Relaxed structures from a DFT study of Si on Al's site next to a vacancy of O in Al2O3 (C2/m)

They can include metastable forms and reference structures, such as a clean host or a free molecule. Learned potentials proposed many of the starting structures, and made any amorphous part.

A periodic cell (Al75O113Si, charge -1), relaxed in DD-r2SCAN (33.2% exact exchange):
189
Lattice="1.3586 11.5454 -5.41 -10.3475 5.7727 -5.41 3.1359 7.2159 10.82" pbc="T T T"
Al -8.336 14.423 -9.215
Al -8.351 17.32 -9.209
O -7.936 11.54 -7.533
O -7.938 14.427 -7.521
O -7.943 17.319 -7.515
Al -5.133 12.896 -7.006
Al -5.152 15.833 -7.01
O -4.171 11.499 -6.722
O -4.227 14.39 -6.723
Al -8.184 10.084 -6.418
Al -8.236 12.973 -6.399
Al -2.398 14.429 -6.386
Al -8.245 15.867 -6.391
O -6.385 10.069 -5.754
O -6.428 12.977 -5.776
O -6.435 15.867 -5.769
O -6.432 18.753 -5.777
O -0.548 11.6 -5.729
O -8.4 8.637 -5.054
O -8.392 11.534 -5.056
O -2.467 10.224 -4.96
O -2.539 13.026 -5.032
O -8.405 14.428 -5.044
O -2.556 15.884 -5.042
Al -6.568 11.516 -4.455
Al -6.618 5.735 -4.431
Al -6.595 8.669 -4.443
Al -0.728 10.124 -4.391
Al -0.723 13.002 -4.414
Al -6.591 14.415 -4.427
Al -6.593 17.309 -4.423
Al -6.59 20.198 -4.424
O -4.763 8.645 -4.148
O 1.085 10.094 -4.076
O -4.764 11.547 -4.082
O 1.102 13.009 -4.081
O -4.768 14.43 -4.09
O -4.768 17.31 -4.093
Al -3.856 7.193 -3.828
Al -3.825 10.098 -3.847
Al -3.83 12.986 -3.816
Al -3.834 15.87 -3.805
O -6.92 4.303 -3.293
O -6.901 7.205 -3.316
O -1.051 8.661 -3.274
O -6.914 10.09 -3.293
O -1.003 11.579 -3.258
O -6.91 12.976 -3.307
O -1.04 14.449 -3.283
O -6.915 15.87 -3.293
O -6.903 18.75 -3.296
O -6.893 21.635 -3.308
O -3.451 4.328 -2.11
O -3.468 7.206 -2.125
O -3.461 10.087 -2.131
O -3.437 12.986 -2.118
O -3.441 15.87 -2.11
O -3.446 18.755 -2.113
Al -0.637 5.764 -1.594
Al -6.515 7.196 -1.616
Al -0.65 8.654 -1.589
Al -6.514 10.092 -1.605
Al -0.635 11.553 -1.576
Al -6.514 12.982 -1.616
Al -0.654 14.444 -1.589
Al -6.513 15.873 -1.601
Al -0.652 17.337 -1.591
Al -6.52 18.758 -1.596
Al -6.556 21.641 -1.597
O 0.295 4.323 -1.31
O -5.592 5.748 -1.317
O 0.282 7.213 -1.302
O -5.589 8.643 -1.322
O 0.278 10.098 -1.294
O -5.587 11.538 -1.323
O 0.28 13.004 -1.289
O -5.583 14.428 -1.325
O 0.274 15.888 -1.303
O -5.58 17.315 -1.316
O -5.594 20.204 -1.313
Al -3.76 5.768 -0.987
Al -3.762 8.651 -1
Al -3.765 11.534 -1.007
Al 2.102 12.996 -0.981
Al -3.757 14.424 -0.986
Al -3.749 17.315 -0.977
Al -3.76 20.195 -0.979
O -1.928 2.916 -0.354
O -1.934 5.777 -0.364
O -1.943 8.653 -0.362
O -7.793 10.101 -0.368
O -1.942 11.534 -0.366
O -7.798 13 -0.385
O -1.936 17.31 -0.36
O -1.939 14.426 -0.35
O -3.928 12.969 0.342
O -3.915 7.21 0.362
O -3.919 10.092 0.356
O 1.937 11.543 0.374
O 1.944 14.426 0.365
O -3.911 15.869 0.368
O -3.909 18.741 0.373
O -3.927 21.629 0.362
Al -2.086 4.335 0.988
Al -2.095 7.214 0.989
Al -2.107 10.091 0.99
Al -7.956 11.546 0.983
Al -2.105 12.949 0.96
Al -2.098 15.874 1.01
Al -2.085 18.718 1.044
O -0.259 4.34 1.319
O -0.265 7.218 1.313
O -6.124 8.647 1.305
O -0.277 10.105 1.313
O -6.13 11.533 1.292
O -0.284 12.991 1.308
O -6.124 14.435 1.282
O -0.26 15.866 1.336
O -6.129 17.317 1.303
O -0.251 18.754 1.319
O -6.133 20.2 1.316
Al 0.677 2.899 1.602
Al 0.679 5.779 1.593
Al -5.195 7.208 1.602
Al 0.659 8.665 1.6
Al -5.203 10.094 1.597
Al 0.647 11.552 1.604
Al -5.213 12.982 1.583
Al 0.665 14.423 1.608
Al -5.203 15.874 1.596
Al 0.682 17.32 1.645
Al -5.2 18.759 1.598
O -2.404 5.778 2.12
O -2.41 8.658 2.119
O -2.419 11.535 2.108
O -2.481 14.334 2.102
O -2.413 20.182 2.12
O -2.331 17.276 2.15
O 1.059 2.895 3.301
O 1.048 5.787 3.294
O 1.03 8.691 3.298
O -4.817 10.09 3.292
O 0.975 11.602 3.31
O -4.848 12.961 3.282
O 1.082 14.449 3.289
O -4.843 15.839 3.29
O 1.336 17.435 3.26
O 1.089 20.229 3.304
Al -2.022 8.697 3.821
Al -2.048 11.631 3.807
Si -2.204 14.609 3.752
Al -1.727 16.957 3.876
O -1.229 13.193 4.046
O -1.09 7.245 4.096
O -1.117 10.168 4.099
O -6.975 11.534 4.092
O -6.97 14.418 4.088
Al 0.741 4.342 4.427
Al 0.733 7.233 4.424
Al 0.711 10.138 4.429
Al -5.149 11.527 4.422
Al 0.701 13.069 4.433
Al -5.168 14.401 4.42
Al 0.699 15.999 4.358
Al 0.758 18.773 4.436
O 2.54 10.123 5.032
O -3.321 11.529 5.047
O 2.546 12.985 5.047
O -3.362 14.292 5.018
O -3.304 8.658 5.051
O 2.534 15.875 5.07
O 0.58 5.774 5.77
O 0.575 8.676 5.771
O 0.549 11.565 5.767
O -5.313 12.955 5.776
O 0.575 14.386 5.799
Al 2.397 8.674 6.382
Al -3.462 10.072 6.398
Al 2.388 11.565 6.389
Al 2.376 14.446 6.395
O -1.636 10.086 6.731
O -1.654 12.963 6.716
Al -0.691 8.652 7.028
Al -0.715 11.533 7.018
O 2.121 7.235 7.492
O 2.086 10.117 7.515
O 2.093 12.988 7.535
Al 2.432 7.204 9.204
Al 2.481 10.108 9.216

A periodic cell (Al75O113Si, charge +1), relaxed in r2SCAN:
189
Lattice="1.3651 11.64 -5.4524 -10.4439 5.82 -5.4524 3.1743 7.275 10.9047" pbc="T T T"
Al -8.391 14.55 -9.287
Al -8.394 17.468 -9.295
O -8.008 11.632 -7.581
O -8.002 14.547 -7.579
O -7.999 17.464 -7.586
Al -5.202 13.027 -7.054
Al -5.2 15.973 -7.055
O -4.292 11.534 -6.767
O -4.275 14.504 -6.769
Al -8.336 10.184 -6.45
Al -8.324 13.09 -6.447
Al -2.437 14.532 -6.444
Al -8.322 16.004 -6.449
O -6.503 10.165 -5.807
O -0.604 11.61 -5.822
O -6.495 13.077 -5.809
O -6.495 16 -5.81
O -6.492 18.917 -5.823
O -8.477 8.705 -5.091
O -2.579 10.134 -5.103
O -8.489 11.627 -5.085
O -2.593 13.069 -5.082
O -8.486 14.546 -5.087
O -2.589 15.996 -5.084
Al -6.64 5.792 -4.452
Al -6.66 8.753 -4.453
Al -6.655 11.644 -4.453
Al -0.756 13.093 -4.453
Al -6.658 14.55 -4.45
Al -6.654 17.461 -4.456
Al -6.651 20.37 -4.46
Al -0.713 10.194 -4.437
O -4.796 8.732 -4.22
O 1.118 10.189 -4.126
O -4.81 11.639 -4.123
O 1.088 13.087 -4.134
O -4.818 14.551 -4.116
O -4.814 17.461 -4.122
Al -3.875 7.276 -3.853
Al -3.873 10.185 -3.846
Al -3.881 13.098 -3.827
Al -3.877 16.005 -3.832
O -6.926 7.274 -3.355
O -6.96 4.352 -3.316
O -1.043 8.729 -3.325
O -6.961 10.185 -3.314
O -1.069 11.633 -3.32
O -6.976 13.094 -3.315
O -1.073 14.545 -3.314
O -6.983 16.01 -3.316
O -6.976 18.92 -3.316
O -6.971 21.823 -3.31
O -3.483 4.35 -2.127
O -3.484 7.273 -2.147
O -3.479 10.176 -2.141
O -3.473 13.096 -2.119
O -3.471 15.998 -2.122
O -3.46 18.912 -2.136
Al -0.666 5.818 -1.609
Al -6.567 7.263 -1.625
Al -0.656 8.729 -1.609
Al -6.567 10.183 -1.604
Al -0.661 11.64 -1.611
Al -6.577 13.094 -1.608
Al -0.672 14.554 -1.604
Al -6.574 16.006 -1.611
Al -0.662 17.474 -1.618
Al -6.554 18.914 -1.613
Al -6.498 21.824 -1.623
O 0.267 4.359 -1.325
O -5.635 5.803 -1.331
O 0.277 7.27 -1.327
O -5.63 8.722 -1.338
O 0.28 10.187 -1.328
O -5.632 11.642 -1.317
O 0.271 13.099 -1.32
O -5.64 14.55 -1.315
O 0.266 16.01 -1.317
O -5.626 17.456 -1.321
O -5.601 20.358 -1.323
Al -3.794 5.812 -0.998
Al -3.789 8.723 -0.999
Al -3.792 11.634 -0.998
Al 2.118 13.096 -1
Al -3.802 14.548 -0.987
Al -3.785 17.462 -1.002
Al -3.765 20.367 -0.999
O -1.97 2.894 -0.364
O -1.964 5.816 -0.37
O -1.957 8.73 -0.371
O -7.866 10.187 -0.363
O -1.958 11.642 -0.366
O -7.875 13.1 -0.364
O -1.954 17.454 -0.367
O -1.958 14.549 -0.327
O -3.948 7.276 0.358
O -3.946 10.19 0.362
O 1.957 11.646 0.364
O -3.946 13.106 0.383
O 1.957 14.552 0.365
O -3.949 15.992 0.38
O -3.935 18.905 0.366
O -3.931 21.829 0.365
Al -2.123 4.362 0.999
Al -2.116 7.277 0.996
Al -2.114 10.185 0.997
Al -8.03 11.638 0.995
Al -2.116 13.081 0.99
Al -2.122 16.017 0.975
Al -2.11 18.908 1
O -0.278 4.359 1.319
O -0.276 7.276 1.32
O -6.176 8.732 1.323
O -0.274 10.19 1.318
O -6.189 11.637 1.323
O -0.283 13.105 1.332
O -6.201 14.551 1.323
O -0.295 15.993 1.34
O -6.186 17.467 1.319
O -0.274 18.904 1.327
O -6.153 20.367 1.329
Al 0.659 2.905 1.606
Al 0.657 5.818 1.61
Al -5.237 7.276 1.61
Al 0.662 8.732 1.608
Al -5.238 10.188 1.609
Al 0.659 11.646 1.603
Al -5.26 13.096 1.608
Al 0.665 14.552 1.602
Al -5.261 16.006 1.607
Al 0.65 17.447 1.605
Al -5.224 18.908 1.615
O -2.431 5.821 2.129
O -2.427 8.739 2.131
O -2.422 11.656 2.133
O -2.422 17.439 2.127
O -2.423 20.349 2.139
O -2.429 14.551 2.217
O 1.067 2.91 3.314
O 1.055 5.825 3.32
O 1.048 8.751 3.32
O -4.832 10.19 3.317
O 1.011 11.688 3.324
O -4.845 13.097 3.309
O 1.029 14.59 3.328
O -4.851 16.007 3.312
O 0.991 17.4 3.335
O 1.042 20.337 3.329
Al -2.022 8.766 3.839
Al -2.038 11.715 3.836
Si -2.016 14.723 3.831
Al -2.049 17.316 3.838
O -1.097 7.296 4.128
O -1.106 10.246 4.129
O -6.974 11.655 4.131
O -1.163 13.277 4.103
O -7.007 14.552 4.123
Al 0.747 4.367 4.45
Al -5.168 14.549 4.432
Al 0.741 7.286 4.45
Al 0.735 10.206 4.451
Al -5.137 11.646 4.451
Al 0.753 13.128 4.465
Al 0.932 15.995 4.497
Al 0.723 18.893 4.466
O -3.272 14.546 4.988
O -3.312 8.735 5.091
O 2.565 10.208 5.08
O -3.312 11.66 5.09
O 2.584 13.118 5.08
O 2.659 16.002 5.092
O 0.583 5.813 5.822
O 0.581 8.742 5.815
O 0.574 11.679 5.805
O -5.285 13.117 5.813
O 0.601 14.585 5.798
Al 2.404 8.731 6.448
Al 2.419 11.644 6.444
Al -3.473 10.169 6.459
Al 2.466 14.541 6.473
O -1.636 10.178 6.78
O -1.625 13.09 6.752
Al -0.704 8.72 7.068
Al -0.701 11.632 7.072
O 2.085 7.269 7.589
O 2.087 10.192 7.58
O 2.104 13.099 7.583
Al 2.505 7.274 9.293
Al 2.494 10.185 9.289

A periodic cell (Al75O113Si, net moment 1 μB), relaxed in r2SCAN:
189
Lattice="1.3651 11.64 -5.4524 -10.4439 5.82 -5.4524 3.1743 7.275 10.9047" pbc="T T T"
Al -8.406 14.554 -9.291
Al -8.403 17.465 -9.295
O -8.037 11.647 -7.586
O -8.013 14.55 -7.581
O -8.009 17.463 -7.585
Al -5.219 12.999 -7.066
Al -5.2 15.96 -7.062
O -4.288 14.477 -6.77
Al -8.354 10.194 -6.452
Al -8.337 13.098 -6.446
Al -2.445 14.516 -6.445
Al -8.326 16.008 -6.449
O -6.499 10.257 -5.862
O -0.591 11.631 -5.821
O -6.501 13.085 -5.814
O -6.494 15.996 -5.814
O -6.493 18.914 -5.818
O -8.477 8.748 -5.083
O -2.573 10.183 -5.084
O -8.497 11.639 -5.081
O -2.606 13.06 -5.095
O -8.489 14.547 -5.084
O -2.591 15.988 -5.084
Al -6.638 5.824 -4.465
Al -6.657 8.704 -4.454
Al -6.656 11.655 -4.459
Al -0.751 13.083 -4.463
Al -6.656 14.553 -4.454
Al -6.652 17.459 -4.456
Al -6.65 20.37 -4.459
Al -0.737 10.182 -4.45
O -4.796 8.725 -4.199
O 1.103 10.189 -4.127
O -4.812 11.647 -4.141
O 1.093 13.096 -4.131
O -4.815 14.552 -4.119
O -4.811 17.46 -4.124
Al -3.864 7.266 -3.855
Al -3.879 10.187 -3.855
Al -3.879 13.097 -3.831
Al -3.876 16.006 -3.83
O -6.961 4.36 -3.318
O -6.96 7.269 -3.311
O -1.054 8.73 -3.315
O -6.94 10.179 -3.341
O -1.06 11.638 -3.319
O -6.97 13.098 -3.315
O -1.074 14.541 -3.324
O -6.972 16.005 -3.317
O -6.959 18.913 -3.325
O -6.958 21.829 -3.325
O -3.491 4.335 -2.125
O -3.486 7.267 -2.139
O -3.487 10.179 -2.144
O -3.473 13.095 -2.127
O -3.471 16.007 -2.123
O -3.468 18.914 -2.129
Al -0.67 5.82 -1.602
Al -6.56 7.254 -1.605
Al -0.663 8.735 -1.607
Al -6.562 10.179 -1.622
Al -0.661 11.644 -1.609
Al -6.566 13.095 -1.608
Al -0.664 14.554 -1.616
Al -6.571 16.005 -1.609
Al -0.669 17.474 -1.607
Al -6.573 18.914 -1.614
Al -6.557 21.824 -1.616
O 0.258 4.362 -1.31
O -5.635 5.788 -1.317
O 0.267 7.276 -1.315
O -5.629 8.72 -1.332
O 0.277 10.188 -1.321
O -5.628 11.638 -1.327
O 0.278 13.101 -1.328
O -5.629 14.551 -1.319
O 0.268 16.014 -1.319
O -5.63 17.459 -1.324
O -5.626 20.366 -1.327
Al -3.796 5.805 -0.999
Al -3.788 8.725 -1.001
Al -3.783 11.638 -0.995
Al 2.119 13.098 -1
Al -3.786 14.549 -0.989
Al -3.793 17.463 -0.991
Al -3.788 20.375 -1
O -1.973 2.884 -0.372
O -1.97 5.811 -0.364
O -1.963 8.73 -0.368
O -7.857 10.187 -0.375
O -1.957 11.64 -0.367
O -7.865 13.096 -0.367
O -1.954 14.558 -0.366
O -1.956 17.463 -0.343
O -3.951 7.273 0.364
O -3.946 10.192 0.363
O 1.962 11.639 0.365
O -3.94 13.108 0.373
O 1.961 14.556 0.36
O -3.945 16.012 0.379
O -3.946 18.917 0.366
O -3.94 21.827 0.366
Al -2.128 4.36 0.998
Al -2.125 7.28 1
Al -2.115 10.201 1.001
Al -8.015 11.642 0.993
Al -2.106 13.116 1.025
Al -2.116 15.997 0.996
Al -2.11 18.939 0.979
O -0.286 4.362 1.325
O -0.284 7.277 1.325
O -6.173 8.732 1.32
O -0.273 10.188 1.322
O -6.175 11.645 1.32
O -0.261 13.096 1.316
O -6.182 14.548 1.322
O -0.276 16.007 1.349
O -6.181 17.459 1.322
O -0.277 18.902 1.321
O -6.17 20.374 1.324
Al 0.662 2.912 1.608
Al 0.65 5.82 1.612
Al -5.24 7.276 1.616
Al 0.659 8.731 1.612
Al -5.238 10.189 1.611
Al 0.669 11.641 1.613
Al -5.236 13.098 1.614
Al 0.674 14.547 1.616
Al -5.25 16.003 1.614
Al 0.672 17.457 1.614
Al -5.244 18.914 1.609
O -2.439 5.82 2.136
O -2.433 8.742 2.131
O -2.422 11.659 2.137
O -2.379 14.576 2.148
O -2.423 20.362 2.131
O -2.448 17.509 2.159
O 1.067 2.915 3.315
O 1.058 5.824 3.318
O 1.053 8.737 3.322
O -4.837 10.188 3.319
O 1.063 11.645 3.323
O -4.836 13.098 3.318
O 1.153 14.527 3.304
O -4.868 16.018 3.321
O 1.073 17.432 3.32
O 0.997 20.313 3.332
Al -2.024 8.77 3.837
Al -2.013 11.734 3.846
Si -2.118 17.256 3.804
Al -1.914 14.819 3.877
O -1.1 7.296 4.127
O -1.1 10.235 4.128
O -6.986 11.639 4.129
O -1.081 13.197 4.13
O -6.986 14.548 4.134
O -1.199 18.699 4.093
Al -5.124 14.553 4.449
Al 0.751 4.367 4.454
Al 0.744 7.281 4.455
Al 0.741 10.196 4.457
Al -5.142 11.647 4.454
Al 0.748 13.103 4.457
Al 0.799 15.963 4.455
Al 0.736 18.854 4.465
O -3.319 8.737 5.086
O 2.578 10.18 5.089
O -3.314 11.655 5.089
O 2.594 13.081 5.097
O -3.298 14.571 5.105
O 2.602 16.004 5.094
O 0.592 5.82 5.816
O 0.585 8.728 5.821
O 0.592 11.636 5.821
O -5.301 13.104 5.818
O 0.637 14.521 5.846
Al 2.42 8.729 6.449
Al -3.476 10.191 6.45
Al 2.423 11.638 6.449
Al 2.441 14.539 6.465
O -1.637 10.175 6.778
O -1.63 13.086 6.784
Al -0.709 8.717 7.063
Al -0.699 11.629 7.067
O 2.106 7.274 7.588
O 2.101 10.178 7.59
O 2.119 13.085 7.596
Al 2.52 7.273 9.296
Al 2.509 10.175 9.297

A periodic cell (Al75O113Si, charge -1), relaxed in r2SCAN:
189
Lattice="1.3651 11.64 -5.4524 -10.4439 5.82 -5.4524 3.1743 7.275 10.9047" pbc="T T T"
Al -8.42 14.541 -9.287
Al -8.435 17.461 -9.282
O -8.013 11.634 -7.593
O -8.016 14.545 -7.581
O -8.021 17.46 -7.575
Al -5.183 13.002 -7.06
Al -5.203 15.963 -7.064
O -4.218 11.589 -6.774
O -4.271 14.508 -6.775
Al -8.264 10.167 -6.469
Al -8.315 13.079 -6.452
Al -2.427 14.547 -6.438
Al -8.325 15.997 -6.443
O -6.448 10.151 -5.799
O -0.562 11.692 -5.778
O -6.49 13.083 -5.821
O -6.497 15.997 -5.814
O -6.495 18.906 -5.821
O -8.48 8.709 -5.092
O -8.471 11.628 -5.095
O -2.567 13.132 -5.072
O -8.484 14.545 -5.083
O -2.582 16.014 -5.082
O -2.498 10.304 -5
Al -6.68 5.783 -4.461
Al -6.658 8.737 -4.474
Al -6.63 11.61 -4.487
Al -6.653 14.534 -4.46
Al -6.655 17.452 -4.455
Al -6.653 20.364 -4.456
Al -0.741 10.204 -4.426
Al -0.735 13.107 -4.448
O -4.809 8.716 -4.18
O 1.089 10.177 -4.109
O -4.811 11.642 -4.115
O 1.106 13.114 -4.114
O -4.815 14.549 -4.123
O -4.814 17.453 -4.126
Al -3.895 7.252 -3.857
Al -3.865 10.181 -3.875
Al -3.869 13.092 -3.846
Al -3.874 16 -3.836
O -6.983 4.338 -3.317
O -6.966 7.264 -3.336
O -1.064 8.731 -3.3
O -6.977 10.173 -3.317
O -1.016 11.672 -3.285
O -6.973 13.082 -3.332
O -1.052 14.567 -3.31
O -6.979 16 -3.318
O -6.967 18.904 -3.32
O -6.957 21.813 -3.332
O -3.484 4.362 -2.127
O -3.501 7.265 -2.141
O -3.495 10.17 -2.147
O -3.471 13.093 -2.136
O -3.474 16.001 -2.128
O -3.479 18.91 -2.13
Al -0.644 5.811 -1.607
Al -6.571 7.255 -1.625
Al -0.656 8.724 -1.601
Al -6.571 10.175 -1.617
Al -0.641 11.647 -1.591
Al -6.571 13.089 -1.628
Al -0.658 14.562 -1.604
Al -6.57 16.003 -1.613
Al -0.658 17.479 -1.604
Al -6.578 18.912 -1.607
Al -6.612 21.819 -1.608
O 0.295 4.36 -1.319
O -5.642 5.795 -1.325
O 0.284 7.272 -1.312
O -5.639 8.715 -1.33
O 0.279 10.181 -1.305
O -5.637 11.633 -1.332
O 0.282 13.11 -1.301
O -5.633 14.546 -1.334
O 0.276 16.019 -1.314
O -5.63 17.457 -1.325
O -5.644 20.369 -1.323
Al -3.794 5.815 -0.997
Al -3.796 8.722 -1.008
Al -3.799 11.629 -1.016
Al 2.12 13.102 -0.991
Al -3.79 14.543 -0.997
Al -3.784 17.457 -0.987
Al -3.794 20.361 -0.988
O -1.946 2.938 -0.358
O -1.952 5.825 -0.368
O -1.96 8.724 -0.365
O -7.862 10.184 -0.371
O -1.959 11.629 -0.371
O -7.867 13.107 -0.388
O -1.956 14.545 -0.358
O -1.954 17.452 -0.365
O -3.961 13.076 0.345
O -3.949 7.269 0.366
O -3.952 10.175 0.361
O 1.955 11.637 0.377
O 1.962 14.544 0.368
O -3.945 15.999 0.371
O -3.942 18.895 0.376
O -3.96 21.807 0.366
Al -2.104 4.37 0.996
Al -2.112 7.273 0.998
Al -2.123 10.174 1
Al -8.024 11.64 0.993
Al -2.119 13.055 0.967
Al -2.114 16.005 1.016
Al -2.102 18.872 1.053
O -0.261 4.375 1.329
O -0.267 7.277 1.323
O -6.177 8.719 1.316
O -0.278 10.187 1.322
O -6.182 11.629 1.303
O -0.283 13.096 1.315
O -6.176 14.553 1.293
O -0.26 15.997 1.343
O -6.181 17.459 1.312
O -0.253 18.909 1.326
O -6.185 20.365 1.326
Al 0.681 2.921 1.614
Al 0.684 5.826 1.605
Al -5.241 7.267 1.614
Al 0.665 8.735 1.612
Al -5.248 10.178 1.61
Al 0.653 11.646 1.616
Al -5.256 13.089 1.597
Al 0.671 14.541 1.619
Al -5.248 16.005 1.608
Al -5.245 18.912 1.611
Al 0.688 17.462 1.653
O -2.423 5.825 2.137
O -2.428 8.73 2.137
O -2.436 11.631 2.125
O -2.488 14.455 2.112
O -2.431 20.347 2.138
O -2.348 17.417 2.167
O 1.07 2.919 3.326
O 1.061 5.835 3.318
O 1.042 8.762 3.323
O -4.855 10.174 3.318
O 0.987 11.696 3.336
O -4.883 13.07 3.309
O 1.092 14.566 3.314
O -4.884 15.971 3.315
O 1.335 17.573 3.284
O 1.098 20.394 3.329
Al -2.061 11.728 3.837
Si -2.215 14.738 3.78
Al -2.034 8.769 3.851
Al -1.746 17.097 3.906
O -1.095 7.305 4.128
O -1.122 10.252 4.131
O -7.029 11.629 4.124
O -1.234 13.303 4.08
O -7.024 14.537 4.122
Al 0.701 16.124 4.391
Al 0.752 4.378 4.459
Al 0.745 7.292 4.456
Al 0.721 10.221 4.462
Al -5.188 11.623 4.456
Al 0.71 13.175 4.466
Al -5.206 14.521 4.455
Al 0.767 18.925 4.468
O -3.328 8.729 5.091
O 2.567 10.206 5.072
O -3.345 11.625 5.087
O 2.573 13.091 5.087
O -3.386 14.415 5.071
O 2.561 16.005 5.109
O 0.593 5.821 5.814
O 0.587 8.746 5.816
O 0.56 11.659 5.813
O -5.354 13.061 5.822
O 0.586 14.503 5.846
Al 2.425 8.744 6.434
Al -3.486 10.155 6.45
Al 2.416 11.659 6.44
Al 2.404 14.564 6.447
O -1.644 10.169 6.783
O -1.662 13.069 6.77
Al -0.692 8.724 7.082
Al -0.716 11.627 7.073
O 2.147 7.293 7.553
O 2.113 10.199 7.575
O 2.119 13.094 7.594
Al 2.468 7.264 9.278
Al 2.515 10.191 9.288
